Relaxed structures: Ta7Co

Biaxial strain was applied to Ta7Co in the (001) plane. Positive strain is tensile. The atoms and the rest of the lattice relaxed, so that the only stress is the imposed one.

Ta7Co (Pm-3), -0.75% biaxial strain in the (001) plane, relaxed in r2SCAN (VASP):
{"group": "Pmmm", "cell": {"a": 5.137, "b": 5.137, "c": 5.209}, "sites": [["Co", "1h", 0.5, 0.5, 0.5], ["Ta", "1a", 0, 0, 0], ["Ta", "2j", 0.253, 0, 0.5], ["Ta", "2o", 0.5, 0.2535, 0], ["Ta", "2r", 0, 0.5, 0.254]]}

Ta7Co (Pm-3), -0.75% biaxial strain in the (001) plane, relaxed in PBEsol (VASP):
{"group": "Pmmm", "cell": {"a": 5.102, "b": 5.102, "c": 5.173}, "sites": [["Co", "1h", 0.5, 0.5, 0.5], ["Ta", "1a", 0, 0, 0], ["Ta", "2j", 0.2532, 0, 0.5], ["Ta", "2o", 0.5, 0.2536, 0], ["Ta", "2r", 0, 0.5, 0.2541]]}

Ta7Co (Pm-3), +0.75% biaxial strain in the (001) plane, relaxed in r2SCAN (VASP):
{"group": "Pmmm", "cell": {"a": 5.142, "b": 5.214, "c": 5.214}, "sites": [["Co", "1h", 0.5, 0.5, 0.5], ["Ta", "1a", 0, 0, 0], ["Ta", "2j", 0.2529, 0, 0.5], ["Ta", "2o", 0.5, 0.2538, 0], ["Ta", "2r", 0, 0.5, 0.2533]]}

Ta7Co (Pm-3), +0.75% biaxial strain in the (001) plane, relaxed in PBEsol (VASP):
{"group": "Pmmm", "cell": {"a": 5.109, "b": 5.179, "c": 5.179}, "sites": [["Co", "1h", 0.5, 0.5, 0.5], ["Ta", "1a", 0, 0, 0], ["Ta", "2j", 0.253, 0, 0.5], ["Ta", "2o", 0.5, 0.2538, 0], ["Ta", "2r", 0, 0.5, 0.2535]]}

Ta7Co (Pm-3), +1.5% biaxial strain in the (001) plane, relaxed in r2SCAN (VASP):
{"group": "Pmmm", "cell": {"a": 5.11, "b": 5.253, "c": 5.253}, "sites": [["Co", "1h", 0.5, 0.5, 0.5], ["Ta", "1a", 0, 0, 0], ["Ta", "2j", 0.2524, 0, 0.5], ["Ta", "2o", 0.5, 0.2541, 0], ["Ta", "2r", 0, 0.5, 0.2531]]}

Ta7Co (Pm-3), +1.5% biaxial strain in the (001) plane, relaxed in PBEsol (VASP):
{"group": "Pmmm", "cell": {"a": 5.078, "b": 5.217, "c": 5.217}, "sites": [["Co", "1h", 0.5, 0.5, 0.5], ["Ta", "1a", 0, 0, 0], ["Ta", "2j", 0.2525, 0, 0.5], ["Ta", "2o", 0.5, 0.2541, 0], ["Ta", "2r", 0, 0.5, 0.2534]]}

Ta7Co (Pm-3), +1.5% biaxial strain in the (001) plane, other dimensions held, relaxed in r2SCAN (VASP):
{"group": "Pmmm", "cell": {"a": 5.176, "b": 5.253, "c": 5.253}, "sites": [["Co", "1h", 0.5, 0.5, 0.5], ["Ta", "1a", 0, 0, 0], ["Ta", "2j", 0.2526, 0, 0.5], ["Ta", "2o", 0.5, 0.2536, 0], ["Ta", "2r", 0, 0.5, 0.253]]}

Ta7Co (Pm-3), +1.5% biaxial strain in the (001) plane, other dimensions held, relaxed in PBEsol (VASP):
{"group": "Pmmm", "cell": {"a": 5.14, "b": 5.217, "c": 5.217}, "sites": [["Co", "1h", 0.5, 0.5, 0.5], ["Ta", "1a", 0, 0, 0], ["Ta", "2j", 0.2528, 0, 0.5], ["Ta", "2o", 0.5, 0.2537, 0], ["Ta", "2r", 0, 0.5, 0.2533]]}
